Relaxed structures from a DFT study of C at the coincidence interface of Mo(110) with Ti-terminated TiN(111)

They can include metastable forms and reference structures, such as a clean host or a free molecule. Learned potentials proposed many of the starting structures, and made any amorphous part.

A periodic cell (CMo84N39Ti52), relaxed in r2SCAN with the first 40 atoms held:
176
Lattice="7.2762 2.5725 0 -1.819 12.8626 0 1.4082 1.3979 23.1221" pbc="T T T"
N 3.259 3.461 18.85
N 6.189 3.461 18.849
N 0.016 13.747 18.849
N 1.681 6.017 18.855
N 4.643 6.024 18.851
N 7.595 6.029 18.851
N 3.031 8.578 18.867
N 5.992 8.583 18.862
N 7.358 11.148 18.868
N 1.496 11.155 18.86
N 4.421 11.15 18.865
N 2.935 13.741 18.851
N 5.852 13.734 18.855
Ti 1.846 2.611 20.042
Ti 4.768 2.605 20.049
Ti 3.209 5.189 20.025
Ti 6.176 5.189 20.032
Ti 1.546 7.737 20.031
Ti 4.521 7.745 20.024
Ti 7.502 7.755 20.022
Ti 2.92 10.304 20.05
Ti 5.861 10.306 20.041
Ti -0.001 10.304 20.053
Ti 1.472 12.885 20.053
Ti 4.369 12.88 20.054
Ti 5.852 15.462 20.052
Mo 3.229 3.897 22.427
Mo 5.931 3.897 22.409
Mo 2.426 6.517 22.389
Mo 5.132 6.501 22.402
Mo 7.82 6.482 22.423
Mo 1.534 9.121 22.399
Mo 4.26 9.118 22.399
Mo 6.982 9.105 22.392
Mo 0.562 11.66 22.371
Mo 3.323 11.675 22.378
Mo 6.073 11.687 22.39
Mo -0.437 14.193 22.389
Mo 2.311 14.204 22.375
Mo 5.072 14.217 22.37
Mo 0.93 1.25 1.488
Mo 0.029 3.831 1.516
Mo 2.748 3.828 1.509
Mo 5.474 3.825 1.499
Mo 1.868 6.404 1.505
Mo 4.588 6.406 1.513
Mo 0.956 8.984 1.468
Mo 3.689 8.982 1.476
Mo 6.419 8.98 1.486
Mo 0.029 11.549 1.463
Mo 2.763 11.554 1.46
Mo 5.498 11.556 1.463
Mo 1.842 14.113 1.479
Mo 4.574 14.117 1.468
Mo 1.833 2.553 3.708
Mo 4.558 2.552 3.701
Mo 0.921 5.135 3.707
Mo 3.65 5.128 3.715
Mo 6.381 5.129 3.711
Mo 0.014 7.705 3.701
Mo 2.739 7.708 3.702
Mo 5.467 7.707 3.708
Mo -0.89 10.271 3.69
Mo 1.839 10.274 3.693
Mo 4.565 10.276 3.697
Mo 0.922 12.843 3.696
Mo 3.655 12.843 3.692
Mo 5.466 15.415 3.7
Mo 0.902 1.281 5.931
Mo -0.017 3.858 5.934
Mo 2.717 3.861 5.931
Mo 5.443 3.854 5.937
Mo 1.808 6.43 5.936
Mo 4.527 6.435 5.93
Mo 0.905 8.998 5.929
Mo 3.63 9.003 5.934
Mo 6.357 9.002 5.931
Mo -0.003 11.565 5.924
Mo 2.719 11.572 5.932
Mo 5.448 11.573 5.93
Mo 1.822 14.137 5.928
Mo 4.545 14.135 5.923
Mo 1.809 2.589 8.133
Mo 4.535 2.585 8.14
Mo 6.305 5.174 8.129
Mo -0.034 7.723 8.146
Mo 1.795 10.298 8.147
Mo 4.52 10.294 8.136
Mo 0.895 12.877 8.145
Mo 6.363 12.859 8.136
Mo 5.431 15.421 8.128
Mo 0.863 5.15 8.159
Mo 3.598 5.149 8.166
Mo 2.686 7.72 8.156
Mo 5.409 7.726 8.159
Mo 3.623 12.866 8.161
Mo 0.731 1.422 10.213
Mo 4.588 14.183 10.347
Mo 2.662 3.849 10.372
Mo 5.38 3.848 10.389
Mo 1.716 6.384 10.375
Mo 4.436 6.39 10.378
Mo 7.16 6.445 10.386
Mo 0.843 8.982 10.397
Mo 3.554 8.974 10.388
Mo 6.265 8.965 10.374
Mo 2.76 11.577 10.369
Mo 5.431 11.594 10.383
Mo 0.038 11.659 10.388
Mo 1.834 14.152 10.394
C 0.176 13.501 11.532
Ti 1.838 2.508 12.699
Ti 4.736 2.573 12.745
Ti 0.377 5.16 12.729
Ti 3.28 5.154 12.717
Ti 6.178 5.166 12.715
Ti 1.756 7.733 12.749
Ti 4.712 7.739 12.729
Ti 5.856 15.434 12.749
Ti 0.103 10.259 12.777
Ti 3.074 10.289 12.775
Ti 6.061 10.301 12.76
Ti 4.411 12.861 12.767
Ti 1.499 12.819 12.863
N 1.797 4.295 13.907
N 4.714 4.302 13.919
N 7.638 4.297 13.914
N 0.261 6.887 13.909
N 3.21 6.887 13.906
N 6.145 6.886 13.908
N 1.618 9.446 13.94
N 4.584 9.455 13.921
N 5.935 12.016 13.944
N 4.395 14.576 13.944
N 3.295 1.717 13.964
N 0.054 11.988 13.986
N 3.022 11.991 13.985
Ti 6.17 3.442 15.123
Ti 3.239 3.458 15.125
Ti 1.721 6.029 15.129
Ti 4.658 6.024 15.121
Ti 7.591 6.022 15.117
Ti 0.172 8.585 15.145
Ti 3.118 8.593 15.138
Ti 6.063 8.594 15.133
Ti 4.505 11.154 15.149
Ti 5.874 13.724 15.147
Ti 1.563 11.134 15.177
Ti 0.008 13.735 15.166
Ti 2.958 13.73 15.16
N 1.803 2.593 16.387
N 4.733 2.593 16.392
N 3.212 5.16 16.38
N 6.149 5.163 16.38
N 1.651 7.727 16.392
N 4.6 7.728 16.385
N 7.547 7.729 16.38
N 0.086 10.298 16.408
N 3.037 10.294 16.41
N 5.982 10.295 16.402
N 1.496 12.876 16.412
N 4.431 12.873 16.411
N 5.838 15.452 16.401
Ti 1.752 4.304 17.644
Ti 3.13 6.866 17.64
Ti 6.081 6.875 17.641
Ti 4.512 9.431 17.648
Ti 7.458 9.433 17.644
Ti 4.7 4.311 17.651
Ti 7.636 4.313 17.657
Ti 1.571 9.428 17.654
Ti 0.054 12.017 17.662
Ti 2.982 12.013 17.66
Ti 5.915 12.007 17.655
Ti 1.477 14.601 17.662
Ti 4.407 14.599 17.661

A slab (CMo84N39Ti52, net moment 8.1 μB), relaxed in r2SCAN with the first 40 atoms held:
176
Lattice="7.2762 2.5725 0 -1.819 12.8626 0 0 0 33.65" pbc="T T F"
N 1.835 0.884 12.577
N 0.319 3.456 12.578
N 3.259 3.461 12.578
N 6.189 3.461 12.577
N 1.681 6.017 12.583
N 4.643 6.024 12.578
N 0.082 8.575 12.595
N 3.031 8.578 12.595
N 5.992 8.583 12.59
N -1.424 11.161 12.583
N 1.496 11.155 12.588
N 4.421 11.15 12.592
N 2.935 13.741 12.579
Ti 1.846 2.611 13.77
Ti 4.768 2.605 13.777
Ti 0.226 5.182 13.75
Ti 3.209 5.189 13.752
Ti 6.176 5.189 13.76
Ti 1.546 7.737 13.759
Ti 4.521 7.745 13.751
Ti -0.001 10.304 13.781
Ti 2.92 10.304 13.777
Ti 5.861 10.306 13.769
Ti -1.424 12.889 13.78
Ti 1.472 12.885 13.781
Ti 4.369 12.88 13.781
Mo 1.382 1.33 16.116
Mo 5.931 3.897 16.137
Mo -0.294 6.532 16.12
Mo 2.426 6.517 16.117
Mo 5.132 6.501 16.129
Mo -1.203 9.114 16.118
Mo 1.534 9.121 16.127
Mo 4.26 9.118 16.127
Mo 0.562 11.66 16.099
Mo 3.323 11.675 16.106
Mo 2.311 14.204 16.103
Mo 5.072 14.217 16.098
Mo 0.544 3.909 16.151
Mo 3.229 3.897 16.155
Ti 1.795 2.604 6.5
Ti 4.732 2.603 6.501
Ti 0.252 5.179 6.5
Ti 3.193 5.178 6.5
Ti 6.132 5.177 6.5
Ti 1.647 7.751 6.501
Ti 4.588 7.751 6.5
Ti 0.105 10.322 6.502
Ti 3.043 10.323 6.502
Ti 5.983 10.323 6.502
Ti -1.427 12.893 6.502
Ti 1.509 12.894 6.502
Ti 4.445 12.894 6.502
N 0.342 1.745 7.636
N 3.278 1.745 7.637
N 1.742 4.319 7.634
N 4.68 4.318 7.634
N 0.196 6.888 7.636
N 3.137 6.89 7.635
N 6.078 6.891 7.634
N 1.591 9.459 7.639
N 4.531 9.46 7.638
N 0.055 12.033 7.64
N 2.991 12.032 7.641
N 5.929 12.031 7.64
N 4.395 14.606 7.639
Ti 1.824 0.884 8.855
Ti 0.289 3.459 8.852
Ti 3.228 3.459 8.852
Ti 6.165 3.458 8.854
Ti 1.683 6.029 8.853
Ti 4.625 6.031 8.851
Ti 0.136 8.598 8.857
Ti 3.076 8.599 8.856
Ti 6.017 8.601 8.854
Ti -1.401 11.171 8.857
Ti 1.536 11.17 8.858
Ti 4.473 11.169 8.858
Ti 2.94 13.745 8.857
N 1.789 2.6 10.114
N 4.723 2.6 10.116
N 0.242 5.168 10.114
N 3.186 5.169 10.113
N 6.127 5.171 10.113
N 1.625 7.738 10.118
N 4.571 7.739 10.115
N 0.079 10.311 10.122
N 3.017 10.31 10.122
N 5.958 10.31 10.121
N -1.441 12.889 10.118
N 1.49 12.887 10.12
N 4.422 12.885 10.121
Ti 0.354 1.743 11.386
Ti 3.289 1.742 11.387
Ti 1.744 4.31 11.38
Ti 4.69 4.313 11.383
Ti 0.168 6.869 11.377
Ti 3.118 6.873 11.375
Ti 6.07 6.878 11.377
Ti 1.562 9.44 11.381
Ti 4.5 9.439 11.379
Ti 0.05 12.024 11.384
Ti 2.977 12.02 11.382
Ti 5.905 12.016 11.381
Ti 4.4 14.601 11.385
Mo 2.362 2.641 18.339
Mo 5.094 2.64 18.334
Mo 0.578 7.798 18.34
Mo -0.346 10.376 18.319
Mo 2.389 10.375 18.323
Mo 5.123 10.375 18.334
Mo -1.271 12.935 18.321
Mo 1.461 12.94 18.318
Mo 4.195 12.945 18.315
Mo -0.366 2.645 18.352
Mo 1.465 5.225 18.371
Mo 4.186 5.222 18.362
Mo 3.303 7.798 18.358
Mo 6.022 7.798 18.368
Mo 1.468 1.358 20.564
Mo 0.562 3.933 20.568
Mo 3.29 3.932 20.569
Mo 6.018 3.93 20.567
Mo -0.354 6.515 20.568
Mo 2.378 6.513 20.567
Mo 5.109 6.509 20.573
Mo -1.258 9.084 20.554
Mo 1.466 9.089 20.564
Mo 4.191 9.09 20.567
Mo 0.561 11.655 20.556
Mo 3.287 11.658 20.556
Mo 2.376 14.226 20.554
Mo 5.109 14.224 20.556
Mo -0.339 2.651 22.801
Mo 2.381 2.654 22.792
Mo 5.125 2.656 22.788
Mo 1.47 5.226 22.794
Mo 4.203 5.228 22.792
Mo 0.558 7.796 22.791
Mo 3.279 7.8 22.799
Mo 6.012 7.796 22.79
Mo -0.35 10.375 22.802
Mo 2.367 10.37 22.805
Mo 5.091 10.366 22.787
Mo -1.248 12.941 22.805
Mo 1.468 12.937 22.803
Mo 4.197 12.942 22.787
Mo 0.565 3.941 25.026
Mo 6.048 3.95 25.041
Mo 3.305 3.952 25.028
Mo -0.365 6.498 25.029
Mo 2.375 6.509 25.026
Mo 5.108 6.511 25.033
Mo 4.167 9.073 25.042
Mo 5.978 11.608 24.991
Mo 0.56 11.658 25.049
Mo 2.417 14.279 24.99
Mo 1.502 1.371 25.054
Mo 1.436 9.08 25.054
Mo 3.267 11.665 25.054
Mo 5.128 14.223 25.054
Mo -0.329 2.675 27.167
Mo 2.388 2.746 27.167
Mo 5.164 2.755 27.184
Mo 1.472 5.227 27.157
Mo 4.221 5.246 27.173
Mo 0.553 7.707 27.165
Mo 3.271 7.778 27.167
Mo 5.998 7.78 27.173
Mo -0.565 10.084 27.214
Mo 5.051 10.27 27.184
Mo 2.286 10.395 27.169
Mo -1.167 12.921 27.17
Mo 4.197 12.943 27.17
Mo 1.684 13.231 27.214
C 0.559 11.657 27.645

A slab (CMo84N39Ti52, net moment 5.6 μB), relaxed in r2SCAN with the first 40 atoms held:
176
Lattice="7.2762 2.5725 0 -1.819 12.8626 0 0 0 33.65" pbc="T T F"
N 1.835 0.884 12.577
N 0.319 3.456 12.578
N 3.259 3.461 12.578
N 6.189 3.461 12.577
N 1.681 6.017 12.583
N 4.643 6.024 12.578
N 0.082 8.575 12.595
N 3.031 8.578 12.595
N 5.992 8.583 12.59
N -1.424 11.161 12.583
N 1.496 11.155 12.588
N 4.421 11.15 12.592
N 2.935 13.741 12.579
Ti 1.846 2.611 13.77
Ti 4.768 2.605 13.777
Ti 0.226 5.182 13.75
Ti 3.209 5.189 13.752
Ti 6.176 5.189 13.76
Ti 1.546 7.737 13.759
Ti 4.521 7.745 13.751
Ti -0.001 10.304 13.781
Ti 2.92 10.304 13.777
Ti 5.861 10.306 13.769
Ti -1.424 12.889 13.78
Ti 1.472 12.885 13.781
Ti 4.369 12.88 13.781
Mo 1.382 1.33 16.116
Mo 5.931 3.897 16.137
Mo -0.294 6.532 16.12
Mo 2.426 6.517 16.117
Mo 5.132 6.501 16.129
Mo -1.203 9.114 16.118
Mo 1.534 9.121 16.127
Mo 4.26 9.118 16.127
Mo 0.562 11.66 16.099
Mo 3.323 11.675 16.106
Mo 2.311 14.204 16.103
Mo 5.072 14.217 16.098
Mo 0.544 3.909 16.151
Mo 3.229 3.897 16.155
C -1.372 11.187 5.301
Ti 0.038 10.365 6.418
Ti -1.423 12.82 6.417
Ti 4.495 12.929 6.415
Ti 1.795 2.595 6.507
Ti 4.727 2.601 6.512
Ti 0.245 5.182 6.504
Ti 3.194 5.174 6.5
Ti 6.137 5.164 6.508
Ti 1.634 7.758 6.509
Ti 4.596 7.751 6.5
Ti 3.036 10.335 6.516
Ti 5.983 10.313 6.51
Ti 1.517 12.896 6.51
N 3.279 1.741 7.639
N 0.343 1.758 7.631
N 1.741 4.318 7.633
N 4.682 4.314 7.636
N 0.194 6.89 7.64
N 3.137 6.89 7.63
N 6.078 6.888 7.637
N 1.601 9.452 7.633
N 4.529 9.462 7.635
N 0.054 12.031 7.65
N 2.975 12.027 7.632
N 5.927 12.035 7.639
N 4.399 14.604 7.641
Ti 1.818 0.896 8.852
Ti 0.29 3.472 8.856
Ti 3.228 3.457 8.854
Ti 6.174 3.468 8.854
Ti 1.684 6.034 8.854
Ti 4.626 6.026 8.851
Ti 0.146 8.598 8.858
Ti 3.088 8.593 8.858
Ti 6.017 8.604 8.858
Ti 1.531 11.148 8.858
Ti -1.404 11.17 8.873
Ti 4.458 11.172 8.854
Ti 2.936 13.732 8.859
N 1.79 2.599 10.115
N 4.727 2.597 10.113
N 0.242 5.17 10.117
N 3.187 5.169 10.114
N 6.128 5.171 10.113
N 1.626 7.738 10.118
N 4.573 7.738 10.118
N 0.079 10.308 10.125
N 3.017 10.31 10.12
N 5.956 10.315 10.117
N -1.441 12.891 10.118
N 1.486 12.884 10.115
N 4.419 12.883 10.123
Ti 0.354 1.739 11.383
Ti 3.29 1.742 11.387
Ti 1.744 4.31 11.381
Ti 4.691 4.311 11.383
Ti 0.168 6.867 11.377
Ti 3.118 6.874 11.376
Ti 6.069 6.877 11.376
Ti 1.561 9.441 11.377
Ti 4.5 9.441 11.379
Ti 0.051 12.024 11.378
Ti 2.979 12.022 11.379
Ti 5.906 12.015 11.375
Ti 4.399 14.6 11.381
Mo 2.362 2.641 18.342
Mo 5.093 2.641 18.332
Mo 0.579 7.797 18.343
Mo -0.346 10.374 18.319
Mo 2.39 10.374 18.323
Mo 5.124 10.372 18.331
Mo -1.271 12.935 18.322
Mo 1.461 12.94 18.317
Mo 4.195 12.944 18.316
Mo -0.367 2.645 18.351
Mo 1.465 5.224 18.371
Mo 4.184 5.221 18.363
Mo 3.304 7.796 18.357
Mo 6.023 7.797 18.369
Mo 1.463 1.36 20.56
Mo 0.561 3.932 20.572
Mo 3.287 3.931 20.569
Mo 6.012 3.931 20.565
Mo -0.352 6.513 20.569
Mo 2.378 6.511 20.572
Mo 5.109 6.508 20.573
Mo -1.256 9.084 20.556
Mo 1.471 9.085 20.56
Mo 4.197 9.086 20.565
Mo 0.561 11.653 20.552
Mo 3.292 11.655 20.553
Mo 2.374 14.223 20.556
Mo 5.105 14.224 20.553
Mo -0.349 2.65 22.802
Mo 2.38 2.649 22.799
Mo 5.109 2.649 22.796
Mo 1.47 5.224 22.801
Mo 4.198 5.223 22.802
Mo 0.56 7.797 22.798
Mo 3.288 7.797 22.799
Mo 6.017 7.796 22.8
Mo -0.351 10.368 22.791
Mo 2.378 10.369 22.793
Mo 5.107 10.369 22.796
Mo -1.259 12.939 22.794
Mo 1.469 12.939 22.792
Mo 4.197 12.94 22.791
Mo 1.471 1.362 25.035
Mo 0.561 3.935 25.041
Mo 3.29 3.934 25.039
Mo 6.019 3.934 25.037
Mo -0.351 6.511 25.04
Mo 2.378 6.51 25.041
Mo 5.107 6.509 25.041
Mo -1.261 9.084 25.035
Mo 1.467 9.085 25.036
Mo 4.196 9.084 25.038
Mo 0.56 11.655 25.032
Mo 3.288 11.656 25.033
Mo 2.38 14.225 25.034
Mo 5.108 14.226 25.033
Mo 2.383 2.65 27.163
Mo 5.111 2.65 27.162
Mo -0.346 2.651 27.163
Mo 1.471 5.224 27.163
Mo 4.201 5.224 27.163
Mo 0.557 7.797 27.162
Mo 3.286 7.797 27.162
Mo 6.016 7.797 27.163
Mo -0.353 10.369 27.161
Mo 2.375 10.369 27.161
Mo 5.104 10.369 27.162
Mo -1.257 12.94 27.161
Mo 1.47 12.94 27.161
Mo 4.197 12.94 27.161

A slab (CMo84N39Ti52, net moment 6.4 μB), relaxed in r2SCAN with the first 40 atoms held:
176
Lattice="7.2762 2.5725 0 -1.819 12.8626 0 0 0 33.65" pbc="T T F"
N 1.835 0.884 12.577
N 0.319 3.456 12.578
N 3.259 3.461 12.578
N 6.189 3.461 12.577
N 1.681 6.017 12.583
N 4.643 6.024 12.578
N 0.082 8.575 12.595
N 3.031 8.578 12.595
N 5.992 8.583 12.59
N -1.424 11.161 12.583
N 1.496 11.155 12.588
N 4.421 11.15 12.592
N 2.935 13.741 12.579
Ti 1.846 2.611 13.77
Ti 4.768 2.605 13.777
Ti 0.226 5.182 13.75
Ti 3.209 5.189 13.752
Ti 6.176 5.189 13.76
Ti 1.546 7.737 13.759
Ti 4.521 7.745 13.751
Ti -0.001 10.304 13.781
Ti 2.92 10.304 13.777
Ti 5.861 10.306 13.769
Ti -1.424 12.889 13.78
Ti 1.472 12.885 13.781
Ti 4.369 12.88 13.781
Mo 1.382 1.33 16.116
Mo 5.931 3.897 16.137
Mo -0.294 6.532 16.12
Mo 2.426 6.517 16.117
Mo 5.132 6.501 16.129
Mo -1.203 9.114 16.118
Mo 1.534 9.121 16.127
Mo 4.26 9.118 16.127
Mo 0.562 11.66 16.099
Mo 3.323 11.675 16.106
Mo 2.311 14.204 16.103
Mo 5.072 14.217 16.098
Mo 0.544 3.909 16.151
Mo 3.229 3.897 16.155
C 5.865 12.012 5.27
Ti 0.036 10.277 6.426
Ti 5.987 10.394 6.438
Ti 4.499 12.864 6.441
Ti 1.789 2.608 6.496
Ti 4.734 2.609 6.502
Ti 0.255 5.175 6.502
Ti 3.192 5.175 6.495
Ti 6.133 5.177 6.498
Ti 1.637 7.742 6.516
Ti 4.589 7.749 6.497
Ti 3.041 10.326 6.518
Ti -1.441 12.894 6.519
Ti 1.499 12.891 6.504
N 0.34 1.745 7.634
N 3.281 1.739 7.631
N 1.741 4.317 7.635
N 4.679 4.318 7.636
N 0.207 6.887 7.64
N 3.136 6.89 7.627
N 6.077 6.896 7.632
N 1.592 9.451 7.622
N 4.519 9.466 7.624
N 0.045 12.035 7.631
N 2.982 12.018 7.631
N 4.399 14.616 7.644
N 5.931 12.032 7.776
Ti 4.626 6.034 8.849
Ti 6.011 8.622 8.832
Ti 1.513 11.155 8.831
Ti 2.952 13.731 8.835
Ti 1.826 0.89 8.854
Ti 0.288 3.463 8.851
Ti 3.228 3.452 8.85
Ti 6.164 3.466 8.856
Ti 1.691 6.025 8.855
Ti 0.153 8.589 8.867
Ti 3.076 8.591 8.851
Ti -1.402 11.19 8.867
Ti 4.454 11.16 8.868
N 1.789 2.601 10.116
N 4.723 2.598 10.114
N 0.24 5.168 10.112
N 3.188 5.168 10.115
N 6.126 5.173 10.114
N 1.628 7.735 10.124
N 4.574 7.741 10.114
N 0.079 10.312 10.131
N 3.011 10.308 10.123
N 5.958 10.308 10.126
N -1.441 12.892 10.122
N 1.491 12.885 10.114
N 4.418 12.886 10.126
Ti 0.354 1.741 11.384
Ti 3.289 1.743 11.384
Ti 1.747 4.308 11.381
Ti 4.689 4.316 11.383
Ti 0.167 6.864 11.377
Ti 3.115 6.875 11.374
Ti 6.07 6.877 11.373
Ti 1.565 9.444 11.381
Ti 4.503 9.435 11.38
Ti 0.053 12.023 11.384
Ti 2.974 12.023 11.38
Ti 5.904 12.015 11.375
Ti 4.396 14.6 11.385
Mo 2.363 2.642 18.342
Mo 5.093 2.642 18.331
Mo 0.579 7.797 18.343
Mo -0.346 10.374 18.319
Mo 2.39 10.374 18.323
Mo 5.124 10.372 18.331
Mo -1.271 12.936 18.322
Mo 1.461 12.94 18.317
Mo 4.195 12.945 18.316
Mo -0.367 2.646 18.352
Mo 1.465 5.225 18.371
Mo 4.185 5.222 18.363
Mo 3.304 7.797 18.357
Mo 6.024 7.798 18.369
Mo 1.463 1.36 20.56
Mo 0.562 3.933 20.573
Mo 3.288 3.932 20.57
Mo 6.013 3.932 20.565
Mo -0.351 6.514 20.569
Mo 2.379 6.512 20.572
Mo 5.109 6.508 20.573
Mo -1.255 9.085 20.556
Mo 1.471 9.086 20.561
Mo 4.198 9.087 20.565
Mo 0.561 11.654 20.552
Mo 3.292 11.655 20.553
Mo 2.374 14.224 20.556
Mo 5.106 14.225 20.553
Mo 5.109 2.65 22.796
Mo -0.349 2.651 22.802
Mo 2.381 2.65 22.799
Mo 1.47 5.225 22.801
Mo 4.199 5.224 22.802
Mo 0.56 7.798 22.798
Mo 3.289 7.798 22.8
Mo 6.018 7.798 22.8
Mo -0.35 10.369 22.791
Mo 2.379 10.37 22.793
Mo 5.108 10.37 22.796
Mo -1.258 12.94 22.794
Mo 1.47 12.94 22.792
Mo 4.198 12.941 22.791
Mo 1.471 1.363 25.036
Mo 0.562 3.936 25.041
Mo 3.291 3.936 25.039
Mo 6.02 3.936 25.038
Mo -0.35 6.512 25.04
Mo 2.379 6.511 25.041
Mo 5.108 6.51 25.041
Mo -1.26 9.085 25.035
Mo 1.468 9.086 25.037
Mo 4.197 9.085 25.038
Mo 0.561 11.656 25.032
Mo 3.288 11.657 25.033
Mo 2.381 14.226 25.034
Mo 5.109 14.228 25.033
Mo -0.345 2.652 27.163
Mo 2.384 2.651 27.163
Mo 5.112 2.651 27.162
Mo 1.472 5.225 27.163
Mo 4.202 5.225 27.163
Mo 0.558 7.798 27.162
Mo 3.287 7.798 27.163
Mo 6.017 7.798 27.163
Mo -0.352 10.37 27.161
Mo 2.376 10.37 27.161
Mo 5.105 10.371 27.162
Mo -1.256 12.941 27.162
Mo 1.471 12.941 27.161
Mo 4.198 12.941 27.161
